Relaxed structures: Cmcm DyCl3(001) on F-43m ZnSe(100)

3 cells of DyCl3(001) on 4 of ZnSe(100), with [3-10] along [01-1]; the film is strained by −0.4% and −4.3% in the plane and +1.2% along its normal. The learned potential PET-MAD placed the film on the substrate, for up to three pairs of terminations. DFT then relaxed up to 6 Å on each side of the interface, with the rest of the substrate held and the rest of the film rigid, and the same atoms of each slab alone.

The interface (45 Cl, 15 Dy, 28 Se and 28 Zn atoms), relaxed in r2SCAN+rVV10:
116
Lattice="0 7.9828 0 -7.9828 0 0 0 0 53.76" pbc="T T F"
Zn -5.993 2.002 6.531
Zn -2.001 5.994 6.531
Se -3.754 1.996 6.65
Se -0.246 1.997 6.655
Se -7.745 5.988 6.65
Se -4.238 5.988 6.655
Zn -3.996 0.002 8.118
Zn -0.004 0 8.117
Zn -3.995 3.991 8.117
Zn -0.005 3.993 8.118
Se -5.991 0.011 9.546
Se -5.992 3.98 9.546
Se -2 4.002 9.546
Se -2.001 7.972 9.546
Zn -5.987 1.996 10.958
Zn -1.996 1.996 10.958
Zn -5.987 5.987 10.958
Zn -1.996 5.987 10.958
Se -3.991 1.996 12.369
Se 0 1.996 12.369
Se -3.991 5.987 12.369
Se 0 5.987 12.369
Zn -3.991 0 13.78
Zn 0 0 13.78
Zn -3.991 3.991 13.78
Zn 0 3.991 13.78
Se -5.987 0 15.191
Se -1.996 0 15.191
Se -5.987 3.991 15.191
Se -1.996 3.991 15.191
Zn -5.987 1.996 16.603
Zn -1.996 1.996 16.603
Zn -5.987 5.987 16.603
Zn -1.996 5.987 16.603
Se -3.991 1.996 18.014
Se 0 1.996 18.014
Se -3.991 5.987 18.014
Se 0 5.987 18.014
Zn -3.987 3.993 19.432
Zn 0 3.994 19.41
Zn -3.989 7.979 19.411
Zn -0.003 7.981 19.431
Se -6.002 3.997 20.826
Se -1.976 4.005 20.832
Se -5.971 7.976 20.826
Se -2.012 7.959 20.834
Zn -5.98 1.996 22.239
Zn -1.989 1.992 22.222
Zn -5.996 5.987 22.262
Zn -1.993 5.979 22.299
Se -0.001 1.698 23.681
Se -3.972 2.289 23.68
Se -4.016 5.776 23.743
Se -7.97 6.191 23.755
Zn -4.013 0.045 23.905
Zn -7.945 3.94 23.93
Cl -4.73 0.574 26.817
Cl -7.302 3.391 26.878
Cl -2.05 5.95 26.855
Cl -1.402 1.287 28.268
Cl -4.075 3.878 28.331
Cl -6.778 6.577 28.343
Dy -6.721 1.282 28.476
Dy -1.384 3.967 28.496
Dy -4.092 6.55 28.482
Cl -4.531 0.785 30.033
Cl -7.187 3.458 30.067
Cl -1.894 6.138 30.064
Cl -7.573 0.43 31.121
Cl -2.247 3.087 31.122
Cl -4.922 5.741 31.131
Cl -5.381 2.622 32.705
Dy -0.04 2.637 32.703
Dy -2.701 5.298 32.703
Cl -0.059 5.283 32.705
Cl -2.72 7.944 32.705
Dy -5.362 7.959 32.703
Cl -7.568 0.44 34.274
Cl -2.247 3.1 34.274
Cl -4.907 5.761 34.274
Cl -4.557 0.789 35.417
Cl -7.218 3.45 35.417
Cl -1.896 6.111 35.417
Dy -6.761 1.252 36.989
Cl -1.422 1.267 36.988
Cl -4.083 3.928 36.988
Dy -1.439 3.913 36.989
Cl -6.744 6.589 36.988
Dy -4.1 6.574 36.989
Cl -4.555 0.789 38.558
Cl -7.216 3.45 38.558
Cl -1.894 6.111 38.558
Cl -7.567 0.439 39.7
Cl -2.246 3.1 39.7
Cl -4.907 5.761 39.7
Cl -5.381 2.622 41.271
Dy -0.04 2.637 41.27
Dy -2.701 5.298 41.27
Cl -0.059 5.283 41.271
Cl -2.72 7.944 41.271
Dy -5.362 7.959 41.27
Cl -7.563 0.434 42.857
Cl -2.241 3.095 42.857
Cl -4.902 5.756 42.857
Cl -4.533 0.811 43.975
Cl -7.194 3.472 43.975
Cl -1.872 6.133 43.975
Dy -6.72 1.284 45.541
Dy -1.398 3.945 45.541
Dy -4.059 6.606 45.541
Cl -1.425 1.258 45.679
Cl -4.085 3.919 45.679
Cl -6.747 6.58 45.679
Cl -4.732 0.608 47.229
Cl -7.393 3.269 47.229
Cl -2.071 5.93 47.229

The strained slab of Cmcm DyCl3(001) alone (45 Cl and 15 Dy atoms), relaxed in r2SCAN+rVV10:
60
Lattice="0 7.9828 0 -7.9828 0 0 0 0 33.6" pbc="T T F"
Cl -4.75 0.581 6.558
Cl -7.411 3.242 6.558
Cl -2.09 5.903 6.558
Cl -1.442 1.231 8.109
Cl -4.103 3.892 8.109
Cl -6.764 6.553 8.109
Dy -6.738 1.258 8.246
Dy -1.416 3.918 8.246
Dy -4.077 6.579 8.246
Cl -4.552 0.782 9.812
Cl -7.213 3.443 9.812
Cl -1.891 6.104 9.812
Cl -7.587 0.409 10.929
Cl -2.265 3.07 10.929
Cl -4.926 5.731 10.929
Cl -5.404 2.597 12.518
Dy -0.063 2.612 12.517
Dy -2.724 5.272 12.517
Cl -0.082 5.258 12.518
Dy -5.385 7.933 12.517
Cl -2.743 7.918 12.518
Cl -7.592 0.414 14.087
Cl -2.27 3.075 14.087
Cl -4.931 5.736 14.087
Cl -4.581 0.764 15.23
Cl -7.242 3.425 15.23
Cl -1.92 6.085 15.23
Dy -6.784 1.226 16.802
Cl -1.446 1.242 16.801
Cl -4.106 3.902 16.801
Dy -1.462 3.887 16.802
Dy -4.123 6.548 16.802
Cl -6.767 6.563 16.801
Cl -4.579 0.763 18.371
Cl -7.239 3.425 18.371
Cl -1.918 6.085 18.371
Cl -7.591 0.413 19.513
Cl -2.269 3.074 19.513
Cl -4.93 5.735 19.513
Cl -5.404 2.597 21.084
Dy -0.063 2.612 21.083
Dy -2.724 5.272 21.083
Cl -0.082 5.258 21.084
Dy -5.385 7.933 21.083
Cl -2.743 7.918 21.084
Cl -7.586 0.409 22.67
Cl -2.264 3.07 22.67
Cl -4.925 5.731 22.67
Cl -4.556 0.785 23.788
Cl -7.217 3.446 23.788
Cl -1.895 6.107 23.788
Dy -6.743 1.259 25.354
Dy -1.421 3.92 25.354
Dy -4.082 6.581 25.354
Cl -1.448 1.232 25.492
Cl -4.109 3.893 25.492
Cl -6.77 6.554 25.492
Cl -4.755 0.583 27.042
Cl -7.416 3.244 27.042
Cl -2.094 5.905 27.042

The interface (45 Cl, 15 Dy, 28 Se and 28 Zn atoms), relaxed in r2SCAN+rVV10:
116
Lattice="0 7.9828 0 -7.9828 0 0 0 0 56" pbc="T T F"
Se -0.01 1.993 7.209
Se -4.001 5.985 7.209
Zn -0.003 0.492 8.935
Zn -0.001 3.499 8.932
Zn -3.995 4.484 8.935
Zn -3.992 7.491 8.932
Se -5.989 0.002 10.253
Se -2.001 0.002 10.255
Se -5.992 3.994 10.255
Se -1.997 3.993 10.253
Zn -5.965 1.998 11.682
Zn -2.016 1.999 11.684
Zn -6.007 5.99 11.684
Zn -1.974 5.989 11.682
Se -3.991 1.996 13.089
Se 0 1.996 13.089
Se -3.991 5.987 13.089
Se 0 5.987 13.089
Zn -3.991 0 14.5
Zn 0 0 14.5
Zn -3.991 3.991 14.5
Zn 0 3.991 14.5
Se -5.987 0 15.911
Se -1.996 0 15.911
Se -5.987 3.991 15.911
Se -1.996 3.991 15.911
Zn -5.987 1.996 17.323
Zn -1.996 1.996 17.323
Zn -5.987 5.987 17.323
Zn -1.996 5.987 17.323
Se -3.991 1.996 18.734
Se 0 1.996 18.734
Se -3.991 5.987 18.734
Se 0 5.987 18.734
Zn -3.991 0 20.145
Zn 0 0 20.145
Zn -3.991 3.991 20.145
Zn 0 3.991 20.145
Se -1.977 0.045 21.542
Se -6.015 0.024 21.557
Se -1.981 3.939 21.564
Se -5.992 3.98 21.57
Zn -6.054 5.989 22.947
Zn -1.94 5.993 22.86
Zn -6.026 2 23.012
Zn -1.957 1.968 23.063
Se -3.962 6.127 24.177
Se -4.012 1.933 24.411
Se -0.05 6.034 24.407
Se -7.962 2.115 24.57
Zn -3.841 4.135 25.414
Zn -7.432 0.076 25.722
Zn -0.559 4.205 25.947
Zn -4.022 7.94 25.906
Se -5.839 7.153 27.13
Se -2.485 3.902 27.223
Cl -2.457 7.728 27.824
Cl -5.287 2.354 28.309
Cl -7.573 4.747 28.306
Dy -4.644 0.138 29.695
Dy -1.888 5.384 29.729
Cl -4.513 5.452 29.767
Cl -7.287 0.204 29.992
Cl -1.785 2.762 30.099
Dy -7.127 2.838 30.155
Cl -2.371 7.643 31.163
Cl -4.909 2.301 31.508
Cl -7.676 5.095 31.482
Cl -2.675 4.707 32.611
Cl -5.299 7.311 32.609
Cl -0.008 1.987 32.675
Dy -5.782 1.546 34.184
Cl -3.14 1.531 34.185
Cl -5.801 4.192 34.185
Dy -0.46 4.207 34.184
Dy -3.121 6.868 34.184
Cl -0.479 6.853 34.185
Cl -0.006 2.01 35.754
Cl -2.667 4.671 35.754
Cl -5.328 7.332 35.754
Cl -4.978 2.36 36.897
Cl -7.639 5.02 36.897
Cl -2.317 7.681 36.897
Cl -7.165 0.176 38.468
Dy -4.52 0.161 38.469
Dy -7.181 2.822 38.469
Cl -1.843 2.837 38.468
Cl -4.504 5.498 38.468
Dy -1.859 5.483 38.469
Cl -4.976 2.359 40.038
Cl -7.637 5.02 40.038
Cl -2.315 7.681 40.038
Cl -0.005 2.009 41.18
Cl -2.666 4.67 41.18
Cl -5.327 7.331 41.18
Dy -5.782 1.546 42.75
Cl -3.14 1.531 42.751
Cl -5.801 4.192 42.751
Dy -0.46 4.207 42.75
Dy -3.121 6.868 42.75
Cl -0.479 6.853 42.751
Cl 0 2.005 44.337
Cl -2.661 4.666 44.337
Cl -5.322 7.327 44.337
Cl -4.954 2.381 45.455
Cl -7.615 5.042 45.455
Cl -2.293 7.703 45.455
Dy -4.479 0.194 47.021
Dy -7.14 2.855 47.021
Dy -1.819 5.516 47.021
Cl -7.167 0.167 47.159
Cl -1.845 2.828 47.159
Cl -4.506 5.489 47.159
Cl -5.152 2.179 48.709
Cl -7.813 4.84 48.709
Cl -2.491 7.5 48.709
